Relaxed surfaces of CrTi3Te6 (C2/m)

Miller indices refer to the conventional cell with roughly a = 20.3 Å, b = 3.9 Å, c = 9.5 Å, beta = 135.6°. A slab's termination, or an adsorbate's site, needn't be the most stable one. Unless it was free, the lattice is the bulk crystal's, which may come from another functional.

A (20-1) slab (2 Cr, 12 Te and 6 Ti atoms, net moment 0.3 μB), relaxed in r2SCAN with the first 7 atoms held:
20
Lattice="3.8891 0 0 -1.9445 7.5113 0 0 0 30.3161" pbc="T T F"
Te 1.945 4.154 13.292
Ti 0 6.112 13.686
Te 0 0.562 13.901
Te 0 5.584 16.382
Ti 0 0.152 16.703
Te 1.945 2.121 16.799
Cr 1.945 4.597 18.129
Te 1.944 1.001 7.25
Te 1.945 4.874 7.647
Ti 0 2.942 8.017
Cr 1.944 7.438 9.018
Ti 1.944 4.397 10.433
Te -0.001 2.388 10.603
Te 0 6.473 10.8
Te 1.945 7.055 19.474
Ti 1.945 1.496 19.556
Te 0 3.62 19.855
Te 1.945 1.122 22.378
Ti 0 3.135 22.472
Te 1.945 4.732 23.401

A (001) slab (8 Cr, 48 Te and 24 Ti atoms), relaxed in r2SCAN:
80
Lattice="7.7782 0 0 0 20.2656 0 0 0 28.0879" pbc="T T F"
Cr 1.95 10.097 7.714
Cr 7.772 20.231 7.716
Te 2.018 1.13 8.987
Te 5.76 1.137 8.999
Te 1.947 7.765 8.988
Te 5.834 7.881 8.971
Te 3.963 11.27 8.997
Te 7.704 11.262 8.986
Te 7.776 17.9 8.989
Te 3.889 18.015 8.971
Te 3.896 4.514 9.122
Te 7.771 4.498 9.112
Te 1.951 14.632 9.113
Te 5.827 14.648 9.123
Ti 1.944 3.274 10.703
Ti 5.835 3.303 10.704
Ti 3.957 6.875 10.702
Ti 7.712 6.857 10.692
Ti 5.835 10.04 10.717
Ti 1.947 10.096 10.738
Ti 0 13.405 10.701
Ti 3.887 13.436 10.703
Ti 2.011 16.992 10.693
Ti 5.766 17.008 10.702
Ti 3.888 20.171 10.718
Ti 7.776 20.232 10.74
Te 1.944 5.615 12.349
Te 0.001 15.748 12.348
Te 0.001 2.211 12.364
Te 3.888 2.202 12.352
Te 5.836 5.589 12.406
Te 0.008 9.049 12.421
Te 3.884 9.058 12.431
Te 1.944 12.343 12.363
Te 5.835 12.335 12.351
Te 3.887 15.722 12.405
Te 1.937 19.182 12.422
Te 5.839 19.191 12.432
Cr 0.028 6.725 14.044
Cr 3.862 6.725 14.044
Cr 1.916 16.858 14.044
Cr 5.862 16.858 14.044
Te 1.944 1.108 15.725
Te 5.835 1.116 15.737
Te 0.008 4.402 15.667
Te 3.884 4.392 15.657
Te 1.944 7.836 15.739
Te 5.836 7.862 15.682
Te 0.001 11.24 15.724
Te 3.888 11.249 15.736
Te 1.937 14.534 15.666
Te 5.839 14.525 15.656
Te 0.001 17.969 15.74
Te 3.887 17.995 15.683
Ti 7.776 13.485 17.348
Ti 0 0.046 17.387
Ti 3.887 0.015 17.385
Ti 1.947 3.355 17.35
Ti 5.835 3.411 17.371
Ti 3.957 6.576 17.386
Ti 7.712 6.594 17.396
Ti 5.835 10.147 17.384
Ti 1.944 10.177 17.385
Ti 3.888 13.545 17.37
Ti 2.011 16.725 17.395
Ti 5.766 16.708 17.386
Te 3.896 8.937 18.966
Te 7.771 8.953 18.975
Te 1.951 19.085 18.975
Te 5.827 19.068 18.965
Te 3.963 2.181 19.09
Te 7.704 2.189 19.102
Te 5.834 5.57 19.117
Te 1.947 5.685 19.1
Te 2.018 12.321 19.101
Te 5.76 12.314 19.089
Te 3.889 15.702 19.117
Te 7.776 15.817 19.099
Cr 1.95 3.354 20.374
Cr 7.772 13.485 20.372

A (31-1) slab (8 Cr, 48 Te and 24 Ti atoms, net moment 2.9 μB), relaxed in r2SCAN:
80
Lattice="7.7589 0 0 -3.694 20.1747 0 0 0 27.1352" pbc="T T F"
Te 0.746 6.295 7.07
Te -1.141 16.414 7.062
Te 7.169 2.551 7.293
Te 3.467 9.351 7.266
Te 5.321 12.641 7.285
Te 1.623 19.439 7.28
Cr 7.727 0.044 8.481
Cr 5.883 10.126 8.457
Ti 5.051 1.601 8.717
Ti 1.322 8.364 8.663
Ti 3.203 11.692 8.706
Ti -0.536 18.463 8.672
Ti -0.808 4.859 8.807
Ti -2.671 14.951 8.795
Te 2.459 0.857 9.41
Te 0.615 10.931 9.4
Te 4.464 4.149 9.602
Te -1.386 7.567 9.579
Te 2.597 14.241 9.567
Te 4.514 17.662 9.6
Te 0.772 17.496 10.744
Te 2.625 7.432 10.753
Te 6.405 0.837 10.881
Te 0.588 4.184 10.883
Te 4.575 10.912 10.859
Te -1.281 14.273 10.869
Ti 0.138 20.073 11.749
Ti 1.997 10.035 11.768
Ti 0.159 6.832 11.907
Cr 5.007 8.376 11.891
Ti -1.693 16.923 11.931
Cr 3.14 18.461 11.905
Ti 5.862 3.356 12.044
Ti 3.977 13.388 11.971
Te 1.552 12.579 12.932
Te 3.449 2.467 12.954
Te 5.421 5.899 13.048
Te -0.379 9.331 13.011
Te 3.579 15.975 13.038
Te -2.235 19.425 13.014
Te 1.52 5.81 14.124
Te 3.479 9.242 14.088
Te -0.318 15.891 14.121
Te 1.627 19.34 14.097
Te -0.411 2.562 14.203
Te -2.308 12.674 14.181
Ti 3.038 11.785 15.091
Ti 4.922 1.753 15.164
Cr 3.893 6.765 15.244
Ti 0.981 8.309 15.228
Cr 2.065 16.854 15.231
Ti -0.86 18.393 15.204
Ti -0.856 5.106 15.367
Ti -2.691 15.242 15.386
Te 2.422 0.868 16.267
Te 4.325 4.229 16.276
Te 0.553 10.957 16.252
Te 2.495 14.304 16.254
Te 6.275 7.709 16.382
Te 4.433 17.82 16.391
Te 4.436 10.992 17.533
Te 0.691 17.654 17.536
Te 6.303 0.9 17.568
Te 2.527 7.574 17.556
Te 0.526 4.21 17.735
Te -1.319 14.284 17.726
Ti 3.812 0.19 18.34
Ti 1.949 10.282 18.328
Ti 5.697 3.449 18.429
Ti 3.848 13.54 18.419
Ti -0.181 6.778 18.472
Ti -2.017 16.852 18.463
Cr 3.017 5.016 18.678
Cr 1.173 15.097 18.655
Te 1.73 12.59 19.842
Te 3.579 2.5 19.85
Te 5.433 5.79 19.87
Te 3.583 15.876 19.855
Te 0.395 8.846 20.066
Te -1.412 18.902 20.073

A (11-1) slab (6 Cr, 36 Te and 18 Ti atoms, net moment 2.5 μB), relaxed in r2SCAN:
60
Lattice="7.7589 0 0 0.1661 19.0529 0 0 0 26.1829" pbc="T T F"
Te 6.069 2.395 7.304
Te 2.248 11.938 7.309
Te 6.259 6.192 8.381
Te 2.455 15.719 8.385
Te 2.354 7.216 8.658
Te 6.321 16.73 8.665
Ti 5.663 0.275 8.801
Ti 1.862 9.813 8.797
Te 3.138 0.364 9.613
Ti 6.467 3.764 9.645
Cr 4.756 8.218 9.555
Te 7.104 9.88 9.624
Cr 0.958 17.732 9.587
Ti 2.634 13.292 9.669
Ti 7.801 7.226 10.398
Ti 4.019 16.789 10.374
Te 7.389 1.15 10.604
Te 3.579 10.695 10.605
Te 4.244 3.825 11.005
Te 0.394 13.353 11.014
Te 0.491 4.668 11.477
Te 4.375 14.219 11.508
Ti 4.738 1.103 11.807
Ti 0.929 10.646 11.819
Te 5.476 7.386 12.125
Te 1.699 16.903 12.156
Te 1.519 8.094 12.737
Te 5.473 17.615 12.747
Cr 0 0 13.091
Ti 5.91 4.808 13.053
Cr 3.963 9.526 13.091
Ti 2.015 14.245 13.13
Te 2.452 1.438 13.436
Te 6.406 10.959 13.446
Te 6.226 2.15 14.027
Te 2.449 11.667 14.058
Ti 6.996 8.407 14.364
Ti 3.187 17.95 14.376
Te 3.55 4.834 14.675
Te 7.434 14.384 14.705
Te 7.531 5.7 15.169
Te 3.681 15.228 15.177
Te 4.346 8.358 15.578
Te 0.536 17.903 15.579
Ti 3.906 2.264 15.808
Ti 0.124 11.826 15.785
Ti 5.291 5.761 16.514
Ti 1.458 15.289 16.538
Cr 6.967 1.321 16.596
Te 0.821 9.173 16.559
Cr 3.169 10.835 16.628
Te 4.787 18.689 16.569
Ti 6.063 9.24 17.386
Ti 2.262 18.778 17.382
Te 1.604 2.323 17.518
Te 5.571 11.837 17.524
Te 5.47 3.334 17.798
Te 1.666 12.861 17.802
Te 5.677 7.115 18.874
Te 1.856 16.658 18.879
